Relaxed structures from a DFT study of the 180° domain wall on (010) in polar orthorhombic (Pca21) Hf0.857La0.071Ta0.071O2

They can include metastable forms and reference structures, such as a clean host or a free molecule. Learned potentials proposed many of the starting structures, and made any amorphous part.

The alloy with the wall at one place (Hf48La4O112Ta4), relaxed in r2SCAN+rVV10:
168
Lattice="5.0819 5.2574 0 -5.0819 5.2574 0 -0.154 0.0402 35.3808" pbc="T T T"
O -1.329 1.395 0.096
O -3.849 6.506 0.224
O 1.233 6.532 0.176
O -1.315 6.659 0.198
Hf 0.001 2.83 1.131
Hf 2.487 5.065 1.128
Hf -0.014 8.074 1.115
Hf -2.495 5.091 1.163
O 4.353 4.608 1.768
O -0.578 4.68 2.03
O 1.869 3.323 2.131
O -3.286 3.425 2.189
O -0.766 2.106 2.791
O -2.897 6.014 2.873
O 1.936 5.954 2.872
O -0.538 7.363 2.944
La 0.041 0.07 3.762
Hf 0.029 5.445 3.837
Hf -2.478 7.727 3.909
Hf 2.564 7.728 3.882
O -1.2 3.895 4.789
O 1.3 4.048 4.824
O -3.673 3.922 4.972
O -1.298 9.021 5.065
O -1.208 6.449 5.218
O 1.282 6.6 5.243
O 1.38 1.458 5.319
O -1.312 1.344 5.36
Hf 0.022 2.81 6.182
Hf -2.475 5.086 6.237
Hf 2.548 5.111 6.223
Hf 0.089 7.998 6.245
O -3.152 3.292 7.247
O 1.836 3.368 7.232
O -0.655 4.554 7.202
O -0.606 9.861 7.304
O -0.739 7.164 7.865
O -0.64 1.881 7.963
O -3.273 5.899 7.972
O 1.85 5.965 7.954
Ta -0.011 0.215 8.906
Hf 0.029 5.434 8.91
Hf -2.536 7.765 8.879
Hf 2.566 7.735 8.953
O -1.223 3.917 9.812
O 3.79 4.058 9.837
O 1.128 9.153 9.771
O 1.294 3.98 9.905
O 1.158 1.514 10.114
O -1.186 6.624 10.193
O 3.857 6.451 10.301
O 1.337 6.664 10.366
Hf -0.046 8.049 11.233
Hf -0.002 2.864 11.252
Hf 2.533 5.078 11.273
La -2.622 5.216 11.379
O 0.609 4.601 12.25
O -2.003 8.449 12.169
O -1.783 3.155 12.313
O 0.352 9.753 12.295
O 0.764 1.822 12.912
O 0.645 7.21 13.025
O 3.125 5.86 13.084
O -1.81 5.942 13.345
Hf -0.072 0.204 13.979
Hf 0.034 5.442 14.023
Hf -2.539 7.721 14
Hf 2.508 7.702 13.974
O -3.809 3.916 14.944
O 1.265 3.871 14.854
O -1.27 4.001 15.017
O -1.285 9.24 15
O -1.286 1.415 15.359
O 1.285 6.525 15.388
O -3.842 6.572 15.38
O -1.265 6.637 15.622
Hf -0.012 2.845 16.282
Hf -2.615 5.12 16.291
Hf 2.566 5.107 16.313
Hf 0.017 8.086 16.317
O 0.829 4.52 17.126
O -4.533 4.676 17.251
O -1.776 3.523 17.464
O -1.884 8.579 17.5
O 3.179 6.022 18.036
O 0.768 7.356 17.996
O -2.34 6.062 18.129
O 0.558 2.12 18.179
La -0.149 5.354 18.921
Hf -0.076 0.198 19.012
Ta -2.69 7.745 19.045
Hf 2.473 7.755 19.066
O 3.696 4.076 20.008
O 1.132 9.16 20.005
O 1.246 3.73 20.201
O -1.463 3.961 20.21
O -1.361 1.375 20.434
O -3.953 6.47 20.443
O -1.513 6.818 20.41
O 1.202 6.598 20.567
Hf -0.152 2.745 21.441
Hf -2.702 5.094 21.425
Hf 2.451 5.12 21.394
Hf -0.124 8.088 21.368
O 3.131 3.365 22.406
O 0.598 9.805 22.414
O -1.97 3.334 22.478
O 0.527 4.616 22.485
O 0.645 1.931 23.106
O -1.868 5.957 23.1
O 3.161 5.997 23.078
O 0.518 7.17 23.157
Hf -0.112 0.2 24.105
Ta -0.125 5.459 24.087
Hf 2.392 7.712 24.086
Hf -2.63 7.769 24.098
O 1.125 3.92 25.015
O -1.351 4.117 25.04
O 3.706 4.076 24.961
O 1.165 9.122 25.052
O -1.421 1.421 25.448
O 1.099 6.423 25.411
O -1.351 6.675 25.39
O -3.931 6.532 25.493
Hf -0.175 2.832 26.435
Hf -2.685 5.091 26.436
Hf 2.422 5.092 26.426
Hf -0.09 8.087 26.432
O -1.874 8.623 27.18
O -2.059 3.262 27.337
O 0.66 4.46 27.503
O -4.495 4.568 27.453
O -1.866 5.846 28.047
O 0.246 1.883 28.127
O 0.522 7.178 28.149
O 2.98 5.875 28.206
Hf 2.364 7.732 29.134
La -2.748 7.827 29.077
Hf -0.208 0.185 29.17
Hf -0.169 5.438 29.184
O -1.509 4.017 30.07
O 1.036 9.082 30.126
O 0.986 4.006 30.28
O 3.627 4.233 30.325
O -4.092 6.445 30.584
O 1.137 6.509 30.57
O -1.371 6.56 30.626
O 3.57 6.703 30.554
Hf -0.236 2.822 31.536
Hf -2.756 5.103 31.498
Ta 2.298 5.141 31.541
Hf -0.228 8.096 31.548
O 2.883 3.344 32.393
O -2.039 3.361 32.484
O 0.541 4.651 32.528
O 0.488 9.835 32.526
O 2.968 5.96 33.115
O 0.427 1.975 33.24
O -2.083 5.98 33.23
O 0.462 7.25 33.233
Hf -0.188 0.186 34.25
Hf -0.209 5.492 34.228
Hf -2.771 7.731 34.191
Hf 2.328 7.787 34.211
O -1.455 9.156 34.939
O -1.443 3.945 35.134
O -3.96 4.026 35.144
O 1.094 4.044 35.121

The alloy with the wall at one place (Hf48La4O112Ta4), relaxed in r2SCAN+rVV10:
168
Lattice="5.0819 5.2574 0 -5.0819 5.2574 0 -0.154 0.0402 35.3808" pbc="T T T"
O -1.26 1.397 0.091
O -3.78 6.508 0.217
O 1.302 6.534 0.171
O -1.246 6.659 0.193
Hf 0.069 2.83 1.129
Hf 2.556 5.067 1.124
Hf 0.054 8.073 1.113
Hf -2.429 5.092 1.159
O 4.422 4.61 1.761
O -0.515 4.679 2.026
O 1.935 3.326 2.127
O -3.219 3.424 2.185
O -0.7 2.104 2.785
O -2.838 6.016 2.864
O 2.002 5.954 2.866
O -0.474 7.362 2.939
La -4.976 5.324 3.758
Hf 0.096 5.438 3.834
Hf -2.413 7.724 3.905
Hf 2.631 7.728 3.88
O -1.131 3.885 4.794
O 1.368 4.05 4.823
O -3.606 3.924 4.971
O -1.232 9.013 5.069
O -1.146 6.436 5.205
O 1.344 6.601 5.232
O -3.639 6.719 5.31
O -1.249 1.332 5.353
Hf 0.08 2.796 6.193
Hf -2.415 5.087 6.238
Hf 2.608 5.104 6.217
Hf 0.151 7.987 6.243
O 1.871 3.383 7.248
O -0.632 4.529 7.232
O -3.121 3.3 7.26
O -0.584 9.841 7.335
O -0.711 7.148 7.831
O -3.242 5.912 7.945
O 1.88 5.978 7.925
O -0.59 1.872 7.95
Ta 0.072 0.183 8.914
Hf 0.107 5.422 8.905
Hf 2.635 7.715 8.94
Hf -2.465 7.765 8.878
O -3.864 3.996 9.778
O -1.139 3.777 9.88
O 1.355 4.078 9.93
O -1.229 9.181 9.878
O 1.26 1.505 10.132
O -1.095 6.604 10.159
O 3.923 6.388 10.265
O 1.398 6.67 10.353
Hf 0.017 8.059 11.249
Hf 0.089 2.798 11.279
Hf 2.579 5.083 11.31
La -2.453 5.206 11.396
O 1.993 3.214 12.223
O -0.337 4.511 12.305
O 1.736 8.457 12.346
O -0.659 9.795 12.302
O -0.782 7.084 12.942
O -0.764 1.923 12.963
O 1.929 5.853 13.121
O -3.384 6.019 13.275
Hf -0.082 0.207 13.998
Hf 0.03 5.437 14.026
Hf -2.556 7.721 14.042
Hf 2.497 7.7 13.984
O -1.339 3.907 14.831
O -3.884 4.016 14.982
O -1.312 9.152 15.011
O 1.248 3.994 15.061
O -1.299 1.304 15.413
O -1.293 6.55 15.373
O 1.246 6.651 15.443
O 1.248 1.438 15.556
Hf -0.077 2.824 16.312
Hf -2.604 5.1 16.27
Hf 2.575 5.123 16.348
Hf -0.017 8.114 16.336
O -0.81 4.575 17.099
O -0.613 9.951 17.267
O -3.275 3.381 17.375
O 1.788 3.463 17.573
O -3.141 6.021 18.139
O 2.157 6.061 18.073
O -0.888 7.426 18.062
O -0.572 2.094 18.175
Hf -0.025 0.207 19.033
La 0.066 5.353 18.965
Ta -2.581 7.68 19.076
Hf 2.571 7.785 19.077
O 3.754 4.022 19.968
O 1.203 9.201 20.001
O 1.353 3.723 20.239
O -1.36 3.94 20.168
O -3.828 6.592 20.42
O -1.234 1.24 20.48
O -1.372 6.656 20.509
O 1.359 6.731 20.559
Hf -0.066 2.747 21.439
Hf -2.589 5.102 21.413
Hf 2.542 5.104 21.408
Hf -0.044 8.101 21.365
O -4.424 4.585 22.39
O -1.875 8.623 22.402
O -1.905 3.34 22.451
O 0.576 4.647 22.46
O 0.705 1.955 23.115
O -1.831 5.945 23.143
O 3.21 5.996 23.099
O 0.577 7.185 23.155
Hf -0.036 0.207 24.102
Ta -0.058 5.471 24.088
Hf 2.468 7.721 24.082
Hf -2.555 7.77 24.107
O 1.197 3.938 25
O -1.278 4.115 25.035
O 3.782 4.078 24.955
O 1.238 9.137 25.041
O -1.345 1.428 25.448
O 1.175 6.441 25.405
O -1.272 6.678 25.402
O -3.854 6.547 25.494
Hf -0.102 2.84 26.433
Hf -2.61 5.097 26.433
Hf 2.495 5.103 26.419
Hf -0.015 8.1 26.431
O -1.805 8.63 27.172
O -1.992 3.268 27.331
O -4.425 4.581 27.445
O 0.729 4.472 27.492
O -1.8 5.85 28.047
O 0.313 1.894 28.127
O 0.59 7.188 28.147
O 3.05 5.882 28.201
Hf 2.435 7.738 29.132
La -2.675 7.833 29.072
Hf -0.137 0.193 29.169
Hf -0.099 5.445 29.182
O -1.438 4.022 30.065
O 1.106 9.088 30.12
O 1.056 4.012 30.273
O 3.698 4.239 30.32
O -1.44 1.45 30.549
O -4.02 6.452 30.579
O 1.209 6.515 30.565
O -1.3 6.565 30.621
Hf -0.165 2.827 31.532
Hf -2.686 5.107 31.495
Ta 2.368 5.145 31.537
Hf -0.157 8.101 31.545
O 2.952 3.347 32.386
O -1.97 3.364 32.478
O -4.524 4.582 32.52
O 0.611 4.654 32.522
O 3.038 5.963 33.11
O 0.497 1.978 33.234
O -2.012 5.983 33.224
O 0.532 7.252 33.227
Hf -0.119 0.188 34.247
Hf -0.14 5.494 34.225
Hf -2.702 7.734 34.188
Hf 2.397 7.789 34.207
O -1.385 9.157 34.932
O -1.374 3.946 35.128
O -3.89 4.028 35.139
O 1.163 4.046 35.116

The alloy with the wall at one place (Hf48La4O112Ta4), relaxed in r2SCAN+rVV10:
168
Lattice="5.0819 5.2574 0 -5.0819 5.2574 0 -0.154 0.0402 35.3808" pbc="T T T"
O -1.269 1.393 0.09
O -3.79 6.505 0.216
O 1.293 6.531 0.17
O -1.255 6.655 0.192
Hf 0.06 2.828 1.129
Hf 2.547 5.064 1.124
Hf 0.046 8.071 1.113
Hf -2.437 5.089 1.159
O 4.415 4.608 1.76
O -0.522 4.676 2.026
O 1.927 3.323 2.126
O -3.227 3.422 2.185
O -0.707 2.101 2.785
O -2.844 6.015 2.864
O 1.996 5.953 2.865
O -0.48 7.36 2.938
La -4.981 5.322 3.759
Hf 0.092 5.436 3.834
Hf -2.418 7.723 3.906
Hf 2.627 7.727 3.881
O -1.134 3.883 4.795
O 1.366 4.048 4.824
O -3.609 3.923 4.971
O -1.235 9.011 5.07
O -1.149 6.434 5.205
O 1.341 6.6 5.233
O -3.642 6.718 5.311
O -1.252 1.33 5.353
Hf 0.078 2.795 6.194
Hf -2.417 5.086 6.24
Hf 2.607 5.103 6.219
Hf 0.15 7.987 6.245
O 1.869 3.382 7.25
O -0.633 4.528 7.233
O -3.121 3.299 7.261
O -0.584 9.84 7.336
O -0.711 7.146 7.832
O -3.241 5.913 7.945
O 1.881 5.978 7.926
O -0.59 1.871 7.951
Ta 0.075 0.183 8.915
Hf 0.11 5.421 8.906
Hf 2.638 7.715 8.941
Hf -2.462 7.766 8.879
O -3.86 3.997 9.78
O -1.134 3.777 9.883
O 1.36 4.079 9.933
O -1.224 9.181 9.88
O 1.264 1.506 10.133
O -1.09 6.605 10.161
O 3.927 6.388 10.266
O 1.403 6.672 10.355
Hf 0.096 2.799 11.283
Hf 2.585 5.083 11.313
Hf 0.022 8.06 11.251
La -2.447 5.206 11.397
O 1.999 3.215 12.228
O -0.334 4.511 12.308
O -0.653 9.796 12.304
O 1.738 8.462 12.354
O -0.776 7.085 12.943
O -0.754 1.921 12.966
O 1.936 5.857 13.12
O -3.374 6.021 13.277
Hf -0.068 0.204 14.001
Hf 0.039 5.439 14.027
Hf -2.542 7.721 14.046
Hf 2.51 7.704 13.986
O -1.325 3.905 14.839
O -3.867 4.026 15.004
O -1.296 9.149 15.017
O 1.259 4.002 15.062
O -1.287 1.298 15.412
O -1.28 6.543 15.378
O 1.258 6.665 15.435
O 1.262 1.441 15.558
Hf -0.066 2.823 16.306
Hf -2.593 5.109 16.295
Hf -0.003 8.117 16.344
Hf 2.579 5.13 16.35
O -0.811 4.555 17.118
O -0.63 9.947 17.294
O -3.295 3.405 17.428
O 1.802 3.449 17.56
O -0.879 7.407 18.049
O 2.123 6.07 18.053
O -0.57 2.076 18.157
O -3.111 6.034 18.155
Hf 0.035 0.205 19.03
La 0.039 5.358 18.988
Hf -2.469 2.5 19.088
Ta -2.534 7.747 19.076
O -1.238 9.133 19.974
O -3.794 4.097 20.078
O 1.428 3.906 20.171
O -1.29 3.773 20.285
O -3.765 6.683 20.422
O -1.178 1.191 20.456
O 1.401 6.74 20.528
O -1.322 6.644 20.576
Hf -2.53 5.122 21.439
Hf 2.612 5.1 21.44
Hf 0.045 8.092 21.397
Hf 0.078 2.754 21.468
O -3.206 3.376 22.448
O -0.632 9.854 22.361
O 1.918 3.326 22.467
O -0.585 4.639 22.496
O -0.731 1.955 23.143
O -3.229 5.996 23.145
O 1.802 5.934 23.173
O -0.587 7.192 23.194
Hf 0 0.213 24.108
Ta -0.021 5.479 24.117
Hf 2.5 7.721 24.115
Hf -2.532 7.761 24.167
O 3.78 4.058 24.908
O -3.859 3.909 25.047
O 1.17 3.984 25.006
O -1.306 4.055 25.008
O -1.257 6.462 25.425
O -1.307 1.27 25.489
O 1.249 1.436 25.525
O 1.209 6.628 25.468
Hf -0.127 2.84 26.438
Hf -2.624 5.078 26.429
Hf 2.476 5.103 26.405
Hf -0.025 8.116 26.438
O -1.905 8.55 27.066
O -2.059 3.235 27.305
O -4.501 4.597 27.425
O 0.661 4.493 27.472
O -1.876 5.809 28.087
O 0.246 1.921 28.162
O 2.994 5.835 28.221
O 0.515 7.213 28.182
Hf 2.409 7.722 29.139
La -2.685 7.838 29.057
Hf -0.157 0.202 29.183
Hf -0.131 5.441 29.184
O -1.452 4.002 30.065
O 1.097 9.096 30.113
O 1.045 4.015 30.264
O 3.688 4.226 30.319
O -1.458 1.434 30.554
O -4.029 6.462 30.581
O 1.19 6.518 30.571
O -1.321 6.561 30.625
Hf -0.174 2.825 31.529
Hf -2.699 5.104 31.493
Ta 2.355 5.137 31.538
Hf -0.168 8.095 31.542
O 2.937 3.344 32.386
O -1.984 3.36 32.475
O 0.594 4.65 32.517
O 0.543 9.837 32.515
O 3.02 5.958 33.111
O 0.482 1.975 33.234
O -2.027 5.978 33.224
O 0.517 7.25 33.228
Hf -0.129 0.185 34.246
Hf -0.151 5.491 34.225
Hf -2.713 7.729 34.188
Hf 2.387 7.786 34.206
O -1.396 9.154 34.932
O -1.384 3.943 35.127
O -3.9 4.025 35.136
O 1.153 4.044 35.114
